Relaxed surfaces of CZr2S2 (P-3m1)

Miller indices refer to the conventional cell with roughly a = 3.5 Å, c = 8.7 Å. A slab's termination, or an adsorbate's site, needn't be the most stable one. Unless it was free, the lattice is the bulk crystal's, which may come from another functional.

A (0001) slab (2 C, 4 S and 4 Zr atoms), relaxed in r2SCAN+rVV10:
10
Lattice="3.4814 0 0 -1.7407 3.0149 0 0 0 29.5465" pbc="T T F"
S 0 2.01 7.5
Zr 1.741 1.005 9.033
C 0 0 10.374
Zr 0 2.01 11.716
S 1.741 1.005 13.249
S 0 2.01 16.298
Zr 1.741 1.005 17.83
C 0 0 19.172
Zr 0 2.01 20.514
S 1.741 1.005 22.047
